Relaxed point defects in MgZnS2 (Pna21)

Each is one defect in a periodic cell, named by the atoms that it adds and removes. Nearby atoms may have rearranged, and its site needn't be the most stable one. Unless it was free, the lattice is the bulk crystal's, which may come from another functional.

Mg in place of one S atom (Mg17S31Zn16, charge -2), relaxed in r2SCAN:
64
Lattice="-6.7746 -7.8423 6.3616 6.7746 -7.8423 6.3616 -6.7746 7.8423 6.3616" pbc="T T T"
Zn -1.447 0.88 1.803
S 0.491 -2.877 2.455
Mg -0.471 -0.756 3.478
S -0.485 -4.872 5.562
S -3.852 0.895 5.596
S -3.953 -2.898 5.665
S -0.558 -1.144 5.868
Mg -2.711 2.942 6.32
Mg 0.616 -6.88 6.385
Mg -2.779 -4.915 6.437
Zn -6.189 -2.912 6.407
Mg -6.156 0.978 6.397
Mg 4.18 -4.997 6.466
Zn 0.658 -3.04 6.465
Zn -2.806 -1.022 6.451
Zn -6.206 4.944 6.455
Mg -6.165 -6.738 6.577
S 3.785 -8.854 8.726
S -2.927 -8.707 8.734
S -6.239 -3.063 8.743
S 0.609 -6.804 8.844
S -2.641 -4.887 8.848
S 0.587 -2.977 8.8
S -2.867 -0.896 8.783
S -6.166 1.055 8.84
S -2.781 2.907 8.785
S 3.94 -4.931 8.936
Zn -4.431 -6.701 9.061
Mg -3.936 -2.964 9.53
Mg -7.313 -1.02 9.538
Mg -0.535 -0.942 9.531
Mg 2.756 -10.86 9.586
Mg -3.952 -10.755 9.566
Mg -0.653 -8.768 9.575
Zn 2.811 -6.878 9.617
Mg -6.831 -5.441 9.582
Zn -0.482 -4.872 9.626
Zn -3.931 1.025 9.575
Zn -7.302 2.999 9.576
S -0.397 -12.595 11.77
S -3.876 -6.94 11.835
S -10.657 0.934 11.891
S -3.884 0.943 11.903
S -3.906 -10.828 12.037
S -0.588 -8.851 12.029
S -7.179 -4.828 11.969
S -0.457 -4.833 11.978
S -3.936 -2.87 11.987
S -7.365 -1.021 11.991
S -0.509 -1.035 11.967
S -10.739 -2.89 12.072
Zn -2.867 -8.814 12.723
Mg -6.127 -6.897 12.693
Mg -2.808 -4.945 12.681
Zn -6.159 -2.9 12.743
Zn -2.743 -0.954 12.716
Zn -9.596 -0.963 12.783
S -2.837 -8.779 15.086
S -6.278 -2.92 15.08
S -6.117 -6.782 15.159
S -2.752 -4.95 15.159
Zn -7.305 -4.868 15.836
Zn -3.894 -6.861 15.923
Mg -3.935 -10.754 15.997

Mg in place of one S atom (Mg17S31Zn16, charge -4), loosely relaxed in r2SCAN:
64
Lattice="-6.7746 -7.8423 6.3616 6.7746 -7.8423 6.3616 -6.7746 7.8423 6.3616" pbc="T T T"
Mg -0.66 -1.116 3.126
S -3.896 0.963 5.549
S -0.506 -4.926 5.596
S -3.979 -2.894 5.633
S -0.674 -1.2 5.645
Mg 0.606 -6.904 6.444
Mg -2.829 -4.929 6.4
Mg 4.024 -4.873 6.38
Zn -6.2 -2.983 6.395
Zn 0.569 -2.974 6.415
Zn -2.834 -0.966 6.358
Mg -6.19 0.947 6.373
Mg -2.755 2.989 6.445
Zn -6.258 4.932 6.411
Mg -6.215 -6.948 6.631
S 3.722 -8.87 8.718
S -2.712 -8.716 8.676
S -5.996 -2.872 8.715
S -2.758 -0.619 8.681
S -6.385 4.629 8.717
S 3.918 -4.912 8.775
S -2.69 -4.575 8.799
S 0.558 -2.957 8.759
S -6.158 0.946 8.832
S 0.607 -6.786 8.883
S -2.867 3.087 8.898
Zn -5.255 -7.685 8.995
Zn -7.383 -6.424 8.999
Mg -5.113 -5.175 9.197
Mg -4.138 -10.449 9.518
Zn 2.903 -6.815 9.536
Mg -0.466 -0.855 9.466
Mg 2.755 -10.883 9.576
Mg -0.558 -8.823 9.606
Zn -0.533 -4.856 9.603
Mg -3.755 -2.549 9.591
Mg -7.321 -1.074 9.59
Zn -3.944 1.171 9.587
Zn -7.359 2.777 9.615
Mg -6.189 -6.904 11.542
S -0.474 -12.717 11.874
S -0.498 -4.862 11.932
S -0.649 -1.086 11.893
S -10.685 0.919 11.858
S -3.893 0.943 11.924
S -4.001 -10.723 11.989
S -3.781 -6.901 11.996
S -7.329 -4.764 11.978
S -10.802 -2.875 12.04
S -3.992 -2.871 12.011
S -7.346 -1.024 12.013
S -0.594 -8.917 12.054
Zn -2.883 -8.791 12.798
Mg -2.815 -4.915 12.759
Zn -6.257 -2.984 12.804
Zn -9.604 -0.959 12.771
Zn -2.804 -0.98 12.771
S -6.14 -6.748 15.043
S -6.269 -3.003 15.145
S -2.833 -8.811 15.151
S -2.78 -4.989 15.214
Zn -4.016 -6.882 15.893
Zn -7.339 -4.959 15.89
Mg -3.943 -10.814 15.963

Mg in place of one S atom (Mg17S31Zn16, charge +3, atomic moments summing to 0.3 μB), relaxed in r2SCAN:
64
Lattice="-6.7746 -7.8423 6.3616 6.7746 -7.8423 6.3616 -6.7746 7.8423 6.3616" pbc="T T T"
Mg -0.695 -1.171 3.272
S -0.344 -4.884 5.479
S -3.9 0.912 5.555
S -3.942 -6.818 5.703
S -4.021 -2.941 5.671
S -0.613 -1.065 5.682
Mg -2.564 -4.827 6.241
Zn -6.267 -2.771 6.3
Zn -6.235 4.85 6.341
Mg 0.627 -6.941 6.364
Mg 3.971 -4.929 6.399
Zn 0.623 -2.964 6.361
Zn -2.877 -0.996 6.382
Mg -6.187 0.983 6.361
Mg -2.851 2.939 6.423
Mg -5.286 -5.268 7.567
S -2.933 -8.777 8.745
S 3.885 -8.759 8.738
S -2.918 -4.958 8.737
S -6.241 -3.105 8.702
S 0.498 -3.086 8.682
S -2.963 -0.949 8.702
S -6.252 4.845 8.684
S 0.585 -6.855 8.809
S 3.969 -4.989 8.844
S -6.147 0.991 8.801
S -2.779 2.869 8.878
Mg -0.706 -1.165 9.445
Mg -0.622 -8.831 9.547
Zn -7.254 2.904 9.511
Mg -3.99 -10.817 9.59
Mg 2.784 -10.787 9.555
Zn 2.794 -6.882 9.6
Zn -0.506 -4.965 9.566
Mg -7.362 -0.968 9.563
Zn -3.948 0.971 9.592
Zn -3.716 -6.9 9.736
Mg -3.967 -2.91 9.674
Zn -7.525 -4.747 9.751
S -0.564 -4.885 11.877
S -0.707 -1.191 11.909
S -3.862 0.902 11.915
S -3.941 -10.736 12.028
S -0.676 -8.824 12
S -3.942 -6.911 11.991
S -7.302 -4.891 11.998
S -10.79 -2.885 12.014
S -7.431 -1.063 12.007
S -0.422 -12.724 12.052
S -4.054 -2.909 12.079
Zn -2.875 -8.834 12.812
Mg -6.226 -6.912 12.824
Mg -2.814 -4.883 12.799
Zn -6.274 -2.937 12.794
Zn -9.647 -1.003 12.771
Zn -2.877 -1.007 12.763
S -2.891 -8.788 15.148
S -6.286 -3.006 15.134
S -2.749 -4.943 15.248
S -6.179 -6.87 15.367
Mg -4.012 -10.814 15.935
Zn -7.367 -4.853 15.945
Zn -3.827 -6.84 15.958
Mg -6.277 -7.054 17.887

Mg in place of one S atom (Mg17S31Zn16, charge +1, atomic moments summing to 0.5 μB), relaxed in r2SCAN:
64
Lattice="-6.7746 -7.8423 6.3616 6.7746 -7.8423 6.3616 -6.7746 7.8423 6.3616" pbc="T T T"
S 0.475 -2.852 2.382
Mg -0.554 -0.725 3.201
S -0.458 -4.854 5.498
S -3.882 0.938 5.526
S -3.958 -2.885 5.604
S -0.571 -1.04 5.678
Mg 0.578 -6.896 6.341
Zn -2.824 -0.969 6.341
Mg 3.974 -4.927 6.419
Mg -2.705 -4.837 6.373
Zn 0.585 -2.965 6.363
Zn -6.141 -2.792 6.386
Mg -6.17 0.975 6.369
Zn -6.23 4.9 6.409
Mg -2.865 2.951 6.48
Mg -6.077 -5.505 8.085
S -2.905 -8.755 8.728
S 3.909 -8.75 8.719
S -6.224 -3.102 8.7
S 0.541 -3.037 8.701
S -2.932 -0.905 8.682
S 0.564 -6.837 8.791
S -2.754 -4.921 8.82
S -6.172 1.041 8.822
S 3.932 -4.962 8.862
S -2.792 2.9 8.927
Mg 2.845 -10.781 9.518
Mg -0.618 -8.815 9.549
Zn 2.764 -6.876 9.525
Zn -4.042 -6.837 9.459
Mg -0.681 -1.123 9.464
Mg -7.32 -1.038 9.517
Zn -7.293 3.002 9.521
Mg -4.011 -10.754 9.575
Zn -0.518 -4.923 9.571
Mg -3.963 -2.925 9.563
Zn -3.965 0.981 9.595
Zn -7.76 -5.831 10.062
S -3.936 -6.93 11.855
S -0.49 -4.857 11.907
S -0.666 -1.115 11.931
S -3.889 0.914 11.922
S -10.546 0.952 11.905
S -3.959 -10.755 12.017
S -0.619 -8.858 11.995
S -10.784 -2.885 12.034
S -4.021 -2.901 12.008
S -7.381 -1.075 11.975
S -0.408 -12.744 12.081
S -7.326 -4.912 12.141
Zn -2.857 -8.823 12.719
Mg -2.8 -4.917 12.663
Mg -6.157 -6.916 12.846
Zn -6.23 -2.935 12.765
Zn -9.59 -1.021 12.766
Zn -2.873 -1 12.757
S -2.845 -8.807 15.064
S -2.741 -4.934 15.119
S -6.254 -2.994 15.129
S -6.132 -6.858 15.38
Zn -3.716 -6.856 15.911
Zn -7.34 -4.86 15.923
Mg -3.971 -10.791 15.952
Mg -6.12 -7.018 17.912

Mg in place of one S atom (Mg17S31Zn16, charge -1, atomic moments summing to 0.4 μB), relaxed in r2SCAN:
64
Lattice="-6.7746 -7.8423 6.3616 6.7746 -7.8423 6.3616 -6.7746 7.8423 6.3616" pbc="T T T"
Zn -1.499 0.921 1.711
S 0.512 -2.913 2.417
Mg -0.495 -0.844 3.332
S -0.47 -4.849 5.561
S -3.859 0.916 5.587
S -3.944 -2.889 5.66
S -0.55 -1.062 5.751
Mg 0.619 -6.879 6.373
Mg -2.758 -4.898 6.431
Mg 4.094 -4.9 6.405
Zn 0.623 -2.972 6.431
Zn -6.179 -2.908 6.4
Zn -2.792 -0.998 6.414
Mg -6.157 0.975 6.405
Mg -2.717 2.944 6.352
Zn -6.187 4.909 6.421
Mg -6.151 -6.809 6.569
S -2.929 -8.695 8.748
S -6.222 -3.035 8.734
S 3.82 -8.835 8.751
S 0.6 -6.808 8.829
S -2.687 -4.921 8.849
S 0.558 -2.973 8.766
S -2.844 -0.902 8.754
S -2.759 2.902 8.818
S 3.965 -4.938 8.899
S -6.148 1.048 8.854
Zn -4.387 -6.729 9.296
Mg -6.83 -5.346 9.533
Mg -3.921 -2.954 9.528
Mg 2.76 -10.865 9.587
Mg -3.939 -10.753 9.553
Mg -0.647 -8.778 9.57
Zn 2.779 -6.855 9.622
Zn -0.506 -4.88 9.598
Mg -7.318 -1.012 9.553
Mg -0.541 -0.95 9.561
Zn -3.91 1.006 9.579
Zn -7.299 2.98 9.58
S -0.409 -12.631 11.847
S -3.868 -6.929 11.859
S -7.195 -4.873 11.942
S -0.46 -4.846 11.949
S -10.656 0.939 11.938
S -3.858 0.936 11.921
S -3.937 -10.762 12.018
S -0.581 -8.858 12.025
S -10.726 -2.892 12.049
S -3.958 -2.89 11.994
S -0.528 -1.054 11.996
S -7.364 -1.037 12.007
Zn -2.835 -8.8 12.739
Mg -2.789 -4.934 12.7
Zn -6.188 -2.936 12.744
Zn -2.777 -1.007 12.711
Mg -6.1 -6.878 12.773
Zn -9.59 -0.97 12.797
S -2.841 -8.777 15.098
S -6.277 -2.943 15.086
S -6.111 -6.792 15.213
S -2.749 -4.96 15.175
Zn -7.291 -4.88 15.897
Mg -3.955 -10.759 15.971
Zn -3.887 -6.866 15.961

Zn in place of one S atom (Mg16S31Zn17, charge +4), relaxed in r2SCAN:
64
Lattice="-6.7746 -7.8423 6.3616 6.7746 -7.8423 6.3616 -6.7746 7.8423 6.3616" pbc="T T T"
Mg -0.518 -0.988 3.21
S -0.439 -4.925 5.543
S -3.855 -2.889 5.539
S -0.572 -1.07 5.642
S -3.889 0.9 5.602
Mg 4.01 -4.977 6.181
Mg -6.114 -6.976 6.287
Mg -2.734 -4.924 6.32
Zn 0.52 -2.992 6.41
Zn -2.77 -0.985 6.396
Mg -2.838 2.959 6.413
Zn -6.235 4.864 6.364
Mg 0.63 -6.91 6.474
Mg -6.182 0.943 6.451
S -9.05 -4.339 8.545
S 3.978 -8.717 8.711
S -6.12 -6.815 8.748
S 0.521 -3.055 8.732
S -2.88 -0.929 8.717
S -6.264 4.861 8.693
S -2.95 -8.791 8.775
S -2.732 -4.977 8.766
S -2.806 2.852 8.844
S 0.57 -6.882 8.913
S -6.149 0.997 8.866
Mg 2.953 -10.809 9.43
Mg -4.01 -10.834 9.531
Mg -0.679 -8.889 9.488
Zn -3.915 -6.824 9.507
Mg -0.561 -1.004 9.516
Zn -0.53 -4.932 9.611
Zn -3.933 0.947 9.617
Zn -7.193 2.983 9.573
Zn -7.366 -5.261 9.749
Zn 2.597 -7.312 9.769
Mg -3.491 -2.959 9.755
Mg -7.919 -0.068 10.036
S -0.451 -12.812 11.802
Zn 0.711 -10.902 11.841
S -3.971 -6.749 11.829
S -0.485 -4.912 11.922
S -7.309 -4.835 11.944
S -10.57 0.875 11.854
S -3.899 0.87 11.941
S -3.998 -10.75 12.002
S -10.781 -2.911 12.015
S -0.6 -1.093 11.959
S -3.984 -2.899 12.082
S -7.397 -1.06 12.128
S -0.64 -9.035 12.171
Zn -3.207 -8.68 12.546
Mg -6.233 -6.881 12.717
Zn -2.782 -0.984 12.735
Mg -2.734 -4.883 12.784
Zn -6.199 -2.945 12.774
Zn -9.638 -1.065 12.825
Zn -1.623 -10.291 13.863
S -2.965 -8.697 15.002
S -6.178 -6.843 15.132
S -2.671 -5.011 15.202
S -6.215 -3.024 15.164
Zn -7.356 -4.982 15.82
Zn -4.066 -6.688 15.925
Mg -4.018 -10.735 15.977

Zn in place of one S atom (Mg16S31Zn17, charge -2), relaxed in r2SCAN:
64
Lattice="-6.7746 -7.8423 6.3616 6.7746 -7.8423 6.3616 -6.7746 7.8423 6.3616" pbc="T T T"
S 0.441 -2.833 2.386
Mg -0.7 -0.616 3.075
S -0.477 -4.827 5.542
S -3.893 0.92 5.522
S -0.595 -1.037 5.556
S -3.957 -2.924 5.663
Mg -6.228 -6.94 6.331
Mg 4.021 -4.904 6.347
Zn 0.573 -2.887 6.346
Zn -2.794 -0.989 6.347
Mg 0.595 -6.843 6.38
Mg -2.787 -4.957 6.384
Zn -6.186 -3.08 6.438
Mg -6.183 0.947 6.376
Mg -2.888 2.967 6.445
Zn -6.246 5 6.413
S -2.799 -8.769 8.733
S 3.788 -8.786 8.654
S -6.305 -3.28 8.745
S 0.521 -2.902 8.69
S -2.943 -0.948 8.69
S 0.545 -6.823 8.834
Zn -5.955 -6.509 8.807
S -2.619 -4.939 8.82
S 3.74 -4.907 8.784
S -6.192 1.017 8.824
S -2.838 2.905 8.865
Mg -0.6 -0.865 9.39
Mg -4.007 -10.709 9.527
Zn 2.757 -6.879 9.519
Mg -4.005 -3.06 9.487
Mg -7.272 -1.139 9.525
Zn -3.962 0.976 9.545
Mg 2.817 -10.808 9.586
Mg -0.573 -8.854 9.614
Zn -0.457 -4.823 9.571
Zn -7.292 3.001 9.564
Zn -3.867 -6.821 9.728
Zn -7.836 -5.577 9.862
S -0.509 -12.725 11.776
S -0.678 -1.072 11.835
S -10.664 0.922 11.797
S -0.41 -4.814 11.925
S -3.903 0.931 11.89
S -3.965 -10.726 11.984
Mg -6.066 -6.747 11.956
S -4.02 -2.916 11.957
S -7.359 -0.984 11.982
S -0.517 -8.961 12.062
S -3.61 -6.926 12.086
S -7.413 -4.697 12.069
S -10.792 -2.836 12.057
Zn -2.86 -1.007 12.67
Zn -2.741 -8.908 12.827
Mg -2.704 -4.824 12.761
Zn -6.232 -2.865 12.785
Zn -9.597 -0.92 12.757
S -6.125 -6.785 14.939
S -2.81 -8.812 15.145
S -6.228 -2.981 15.114
S -2.737 -4.921 15.195
Zn -3.96 -6.86 15.816
Zn -7.285 -4.962 15.798
Mg -4.025 -10.724 15.978

Zn in place of one S atom (Mg16S31Zn17, charge -4), relaxed in r2SCAN:
64
Lattice="-6.7746 -7.8423 6.3616 6.7746 -7.8423 6.3616 -6.7746 7.8423 6.3616" pbc="T T T"
Mg -0.508 -0.761 3.052
S -3.87 0.912 5.542
S -0.517 -4.831 5.573
S -0.666 -1.079 5.604
S -3.999 -2.923 5.682
Mg 0.613 -6.803 6.426
Mg -2.861 -4.966 6.45
Mg 4.02 -4.904 6.362
Zn -6.239 -2.992 6.417
Zn 0.533 -2.871 6.383
Mg -6.163 0.969 6.365
Zn -6.253 5.015 6.397
Mg -6.185 -6.844 6.51
Zn -2.804 -1.006 6.488
Mg -2.872 2.963 6.453
S 3.886 -8.827 8.629
S -2.695 -8.894 8.7
S 0.56 -2.866 8.727
S -6.443 -2.78 8.685
S -6.3 4.88 8.729
S -2.495 -5.048 8.817
S 3.806 -4.884 8.792
S -2.959 -0.975 8.764
S -6.141 1.133 8.81
S 0.691 -6.786 8.865
Zn -5.988 -6.56 8.928
S -2.837 2.923 8.88
Mg -0.652 -0.848 9.419
Zn 2.935 -6.901 9.54
Zn -7.488 -4.965 9.531
Zn -3.894 0.942 9.545
Mg 2.867 -10.79 9.612
Mg -4.016 -10.714 9.562
Mg -0.479 -8.809 9.565
Zn -3.868 -7.027 9.59
Zn -0.395 -4.795 9.589
Mg -4.711 -4.265 9.559
Mg -7.335 -0.818 9.611
Zn -7.313 2.993 9.595
Mg -6.139 -6.765 11.54
S -0.518 -12.683 11.8
S -10.672 0.905 11.802
S -0.424 -4.806 11.941
S -4.054 -3.008 11.858
S -0.647 -1.015 11.886
S -3.897 0.92 11.912
S -3.984 -10.729 12.013
S -0.558 -8.878 11.991
S -7.434 -4.67 12.038
S -10.795 -2.85 12.037
S -7.342 -0.944 12.046
S -3.68 -6.941 12.05
Zn -2.872 -1.092 12.613
Mg -2.748 -4.864 12.745
Zn -9.602 -0.936 12.74
Zn -2.769 -8.865 12.824
Zn -6.199 -2.906 12.779
S -6.187 -6.756 15
S -2.847 -8.736 15.15
S -6.169 -2.969 15.119
S -2.748 -4.933 15.194
Zn -4.049 -6.833 15.828
Zn -7.297 -4.92 15.827
Mg -3.977 -10.708 15.962

Zn in place of one S atom (Mg16S31Zn17, charge +3, atomic moments summing to 0.5 μB), loosely relaxed in r2SCAN:
64
Lattice="-6.7746 -7.8423 6.3616 6.7746 -7.8423 6.3616 -6.7746 7.8423 6.3616" pbc="T T T"
Mg -0.544 -0.994 3.181
S -0.485 -4.863 5.524
S -3.85 0.956 5.518
S -3.987 -2.886 5.63
S -0.606 -1.042 5.619
Zn -6.221 -2.919 5.945
Mg 3.913 -4.986 6.175
Mg -6.165 -6.915 6.322
Mg -2.778 -4.911 6.325
Zn -2.818 -0.97 6.338
Mg -6.155 1.009 6.31
Mg 0.594 -6.858 6.408
Zn 0.536 -2.943 6.365
Mg -2.806 2.967 6.425
Zn -6.245 4.91 6.366
Zn -8.13 -2.885 8.05
S -2.89 -8.77 8.741
S 3.942 -8.758 8.713
S 4.071 -4.819 8.7
S 0.456 -2.988 8.699
S -2.894 -0.915 8.676
S -6.244 4.869 8.693
S -6.125 -6.807 8.78
S 0.638 -6.786 8.835
S -2.762 -5.001 8.772
S -6.106 1.095 8.753
S -2.754 2.873 8.857
Mg -3.971 -10.8 9.531
Mg 2.855 -10.801 9.512
Mg -0.589 -8.806 9.478
Mg -0.591 -0.945 9.519
Zn 2.787 -6.995 9.592
Zn -3.907 -6.863 9.577
Zn -0.545 -4.906 9.561
Zn -3.917 0.976 9.567
Zn -7.247 2.994 9.558
Mg -3.525 -2.958 9.699
Zn -7.496 -5.329 9.753
Mg -7.583 -0.404 9.799
S -0.513 -12.721 11.889
S -3.914 -6.886 11.899
S -7.282 -4.837 11.931
S -0.511 -4.838 11.883
S -3.932 0.834 11.884
S -10.637 0.893 11.882
S -4 -10.75 11.991
S -0.636 -8.848 11.979
S -10.779 -2.9 12.03
S -3.984 -2.917 12.032
S -0.616 -1.043 11.961
S -7.391 -1.04 12.068
Zn -2.912 -8.805 12.593
Mg -6.194 -6.894 12.725
Zn -2.805 -1.005 12.746
Mg -2.767 -4.92 12.761
Zn -6.193 -2.927 12.754
Zn -9.639 -1.018 12.785
S -2.834 -8.896 15.019
S -6.235 -2.996 15.093
S -6.136 -6.817 15.162
S -2.714 -4.99 15.197
Zn -7.301 -4.915 15.871
Mg -4.112 -10.81 15.996
Zn -3.992 -6.743 15.957

Zn in place of one S atom (Mg16S31Zn17, charge -1, atomic moments summing to 0.4 μB), relaxed in r2SCAN:
64
Lattice="-6.7746 -7.8423 6.3616 6.7746 -7.8423 6.3616 -6.7746 7.8423 6.3616" pbc="T T T"
S 0.441 -2.8 2.4
Mg -0.695 -0.623 3.187
S -0.47 -4.822 5.514
S -3.893 0.923 5.519
S -3.985 -2.912 5.64
S -0.609 -1.019 5.637
Mg -6.132 -6.909 6.182
Mg 0.582 -6.861 6.349
Mg -2.763 -4.907 6.373
Mg 3.996 -4.897 6.369
Zn -6.209 -3.03 6.442
Zn 0.581 -2.908 6.351
Zn -2.838 -0.989 6.37
Mg -6.175 0.958 6.373
Mg -2.884 2.966 6.433
Zn -6.246 4.973 6.427
S -2.762 -8.813 8.698
S 3.819 -8.775 8.682
Zn -5.971 -6.414 8.727
S -6.306 -3.286 8.745
S 0.524 -2.901 8.694
S -2.952 -0.944 8.71
S 0.547 -6.824 8.807
S -2.593 -4.9 8.804
S 3.746 -4.905 8.806
S -6.184 1.032 8.82
S -2.833 2.902 8.858
Mg -4.01 -10.723 9.529
Zn 2.747 -6.879 9.52
Zn -3.801 -6.841 9.452
Mg -4.011 -3.043 9.495
Mg -7.273 -1.126 9.476
Mg -0.638 -0.926 9.466
Zn -7.293 3.013 9.532
Mg 2.828 -10.818 9.555
Mg -0.536 -8.859 9.598
Zn -0.429 -4.831 9.573
Zn -3.965 0.982 9.564
Zn -7.833 -5.56 9.861
S -0.518 -12.707 11.821
S -10.575 0.921 11.806
S -3.805 -6.927 11.898
S -0.434 -4.826 11.92
S -0.654 -1.05 11.911
S -7.344 -1.029 11.937
S -3.899 0.929 11.902
S -3.971 -10.725 11.976
S -0.554 -8.923 12.044
S -4.008 -2.911 11.956
S -10.796 -2.849 12.033
S -7.377 -4.799 12.064
Mg -6.146 -6.829 12.627
Zn -2.805 -8.836 12.74
Mg -2.757 -4.89 12.678
Zn -6.223 -2.904 12.745
Zn -9.555 -0.977 12.726
Zn -2.864 -1.003 12.702
S -2.812 -8.792 15.074
S -6.128 -6.8 15.121
S -2.734 -4.935 15.129
S -6.222 -3.002 15.085
Zn -3.866 -6.86 15.842
Zn -7.328 -4.904 15.852
Mg -4.015 -10.702 15.953

Zn in place of one S atom (Mg16S31Zn17, charge -3, atomic moments summing to 0.4 μB), relaxed in r2SCAN:
64
Lattice="-6.7746 -7.8423 6.3616 6.7746 -7.8423 6.3616 -6.7746 7.8423 6.3616" pbc="T T T"
Mg -0.568 -0.776 2.979
S -0.48 -4.811 5.544
S -0.637 -1.029 5.527
S -3.873 0.927 5.529
S -3.977 -2.901 5.66
Zn 0.554 -2.84 6.343
Mg 0.619 -6.801 6.408
Mg -2.803 -4.925 6.376
Mg 4.03 -4.91 6.352
Zn -6.209 -3.011 6.405
Zn -2.789 -0.975 6.45
Mg -6.164 0.954 6.353
Zn -6.262 4.977 6.373
Mg -6.205 -6.972 6.545
Mg -2.916 2.979 6.476
S 3.846 -8.807 8.62
S -2.716 -8.871 8.696
S -6.441 -2.895 8.693
S 0.549 -2.859 8.688
S -2.948 -0.981 8.729
S -6.287 4.888 8.709
S 0.578 -10.822 8.795
S -2.52 -4.975 8.767
S 3.808 -4.883 8.787
S -6.143 1.103 8.797
S 0.652 -6.785 8.852
S -2.813 2.914 8.901
Zn -5.993 -6.547 9.01
Mg -0.648 -0.848 9.403
Zn -3.786 -6.924 9.505
Zn 2.889 -6.874 9.533
Zn -3.895 0.928 9.524
Mg 2.858 -10.794 9.593
Mg -3.999 -10.726 9.561
Mg -0.502 -8.809 9.584
Zn -0.408 -4.788 9.561
Mg -7.308 -0.882 9.588
Zn -7.293 2.985 9.57
Zn -7.539 -4.975 9.655
Mg -4.647 -4.182 9.694
Mg -6.144 -6.706 11.75
S -10.694 0.921 11.848
S -0.471 -12.752 11.857
S -0.444 -4.831 11.912
S -4.069 -3.021 11.913
S -0.669 -1.049 11.872
S -3.894 0.917 11.893
S -3.965 -10.722 12.009
S -0.557 -8.908 12.014
S -3.679 -6.941 11.978
S -10.807 -2.837 12.021
S -7.34 -0.946 12.031
S -7.469 -4.639 12.08
Zn -2.89 -1.078 12.61
Zn -9.596 -0.937 12.733
Zn -2.775 -8.852 12.825
Mg -2.744 -4.888 12.775
Zn -6.225 -2.876 12.831
S -6.162 -6.765 14.959
S -2.835 -8.735 15.15
S -2.745 -4.948 15.214
Mg -3.991 -10.705 15.94
Zn -4.041 -6.845 15.864
Zn -7.276 -4.959 15.868
